Relaxed structures: Ge/Si on Si0.125Ge0.875(110)

Each layer is strained to the substrate's lattice, and an alloy is one quasirandom cell.

Bulk Si, strained in its (110) plane (Si4), relaxed in r2SCAN+rVV10:
{"group": "Imma", "cell": {"a": 3.786, "b": 3.976, "c": 5.623}, "sites": [["Si", "4e", 0, 0.25, 0.1225]]}

A superlattice of the two layers (Ge16Si16), relaxed in r2SCAN:
32
Lattice="3.9761 0 0 0 5.623 0 0 0 31.1706" pbc="T T T"
Ge 0 0.018 0.967
Ge 1.988 4.2 0.967
Ge 0 1.398 2.991
Ge 1.988 2.819 2.991
Ge 0 0.005 5.002
Ge 1.988 4.213 5.002
Ge 0 1.402 7.01
Ge 1.988 2.816 7.01
Ge 0 0.004 9.017
Ge 1.988 4.213 9.017
Ge 0 1.401 11.026
Ge 1.988 2.816 11.026
Ge 0 0.007 13.036
Ge 1.988 4.21 13.036
Ge 0 1.388 15.06
Ge 1.988 2.829 15.06
Si 1.988 4.247 17.006
Si 0 5.593 17.006
Si 0 1.424 18.875
Si 1.988 2.793 18.875
Si 1.988 4.233 20.762
Si 0 5.608 20.762
Si 0 1.42 22.653
Si 1.988 2.797 22.653
Si 1.988 4.232 24.545
Si 0 5.608 24.545
Si 0 1.421 26.436
Si 1.988 2.796 26.436
Si 1.988 4.236 28.323
Si 0 5.604 28.323
Si 0 1.436 30.191
Si 1.988 2.781 30.191
